Relaxed structures: Fm-3m LiI(110) on I-42d CuInSe2(110)

2 cells of LiI(110) on 1 of CuInSe2(110), with [1-12] along [1-11]; the film is strained by −2.7% and −3.1% in the plane and +2.0% along its normal. The learned potential PET-MAD placed the film on the substrate, for up to three pairs of terminations. DFT then relaxed up to 6 Å on each side of the interface, with the rest of the substrate held and the rest of the film rigid, and the same atoms of each slab alone.

The interface (11 Cu, 18 I, 11 In, 18 Li and 22 Se atoms), relaxed in r2SCAN+rVV10:
80
Lattice="7.1032 0 0 -2.3901 6.689 0 0 0 53.76" pbc="T T F"
Se 2.552 0.927 6.895
Se 4.715 4.078 7.062
Cu 2.667 3.074 7.783
In -1.908 6.515 7.766
Cu 3.309 0.126 9.004
Se 1.193 4.343 9.107
In 5.916 3.265 9.209
Se 5.732 0.689 9.339
Se 2.285 0.762 11.108
In 2.359 3.377 11.231
Cu 4.705 6.684 11.215
Se 4.801 4.273 11.366
Se 5.988 0.937 13.156
In 3.552 0 13.28
Cu -1.195 3.345 13.28
Se 1.099 4.08 13.403
Se 4.65 4.08 15.202
In 0 0 15.325
Cu 2.357 3.345 15.325
Se 2.436 0.937 15.449
Se 1.241 4.282 17.247
Cu 3.552 0 17.371
In -1.195 3.345 17.371
Se 5.845 0.735 17.494
Se 2.294 0.735 19.293
Cu 0 0 19.417
In 2.357 3.345 19.417
Se 4.793 4.282 19.54
Se 5.988 0.937 21.339
In 3.552 0 21.462
Cu -1.195 3.345 21.462
Se 1.099 4.08 21.586
Se 4.634 4.071 23.371
Cu 2.352 3.315 23.489
In 4.715 6.68 23.499
Se 2.439 0.921 23.653
Se 1.17 4.36 25.32
In 5.891 3.319 25.53
Cu 3.504 0.075 25.673
Se 5.842 0.719 25.661
In 2.359 3.197 27.249
Cu -2.184 6.587 27.35
Se 2.428 0.685 27.709
Se 4.744 4.19 27.687
I 6.023 0.643 29.75
Li 3.652 1.947 29.827
I 1.171 4.053 29.763
Li -1.153 5.714 29.768
Li 0.03 2.224 31.829
I 4.774 3.919 31.847
Li 2.513 5.675 31.809
I 2.423 0.581 31.934
I 5.98 0.586 34.025
Li 3.607 2.282 34.015
I 1.23 3.932 33.99
Li -1.156 5.564 34.013
I 2.424 0.584 36.153
Li 0.051 2.256 36.153
I 4.781 3.929 36.153
Li 2.408 5.601 36.153
I 5.976 0.584 38.305
Li 3.603 2.256 38.305
I 1.229 3.929 38.305
Li -1.144 5.601 38.305
I 2.424 0.584 40.458
Li 0.051 2.256 40.458
I 4.781 3.929 40.458
Li 2.408 5.601 40.458
Li 3.606 2.262 42.489
Li -1.141 5.606 42.489
I 5.976 0.582 42.583
I 1.23 3.927 42.583
I 2.432 0.585 44.653
I 4.788 3.929 44.653
Li 0.059 2.264 44.952
Li 2.416 5.608 44.952
Li 3.607 2.26 46.498
Li -1.14 5.605 46.498
I 5.984 0.587 46.943
I 1.237 3.931 46.943

The strained slab of Fm-3m LiI(110) alone (18 I and 18 Li atoms), relaxed in r2SCAN+rVV10:
36
Lattice="7.1032 0 0 -2.3901 6.689 0 0 0 30.72" pbc="T T F"
I 5.967 0.577 6.726
I 1.221 3.922 6.726
Li 3.593 2.253 7.167
Li -1.154 5.598 7.167
Li 0.044 2.251 8.717
Li 2.4 5.595 8.717
I 2.419 0.577 9.015
I 4.775 3.922 9.015
I 5.971 0.574 11.079
I 1.224 3.919 11.079
Li 3.599 2.251 11.171
Li -1.148 5.596 11.171
I 2.415 0.578 13.205
Li 0.041 2.25 13.205
I 4.771 3.923 13.205
Li 2.398 5.595 13.205
I 5.966 0.578 15.357
Li 3.593 2.25 15.357
I 1.22 3.923 15.357
Li -1.154 5.595 15.357
I 2.415 0.578 17.509
Li 0.041 2.25 17.509
I 4.771 3.923 17.509
Li 2.398 5.595 17.509
Li 3.596 2.256 19.541
Li -1.151 5.6 19.541
I 5.966 0.577 19.635
I 1.22 3.921 19.635
I 2.422 0.579 21.705
I 4.778 3.924 21.705
Li 0.049 2.258 22.004
Li 2.406 5.602 22.004
Li 3.597 2.255 23.55
Li -1.15 5.599 23.55
I 5.974 0.581 23.994
I 1.227 3.925 23.994
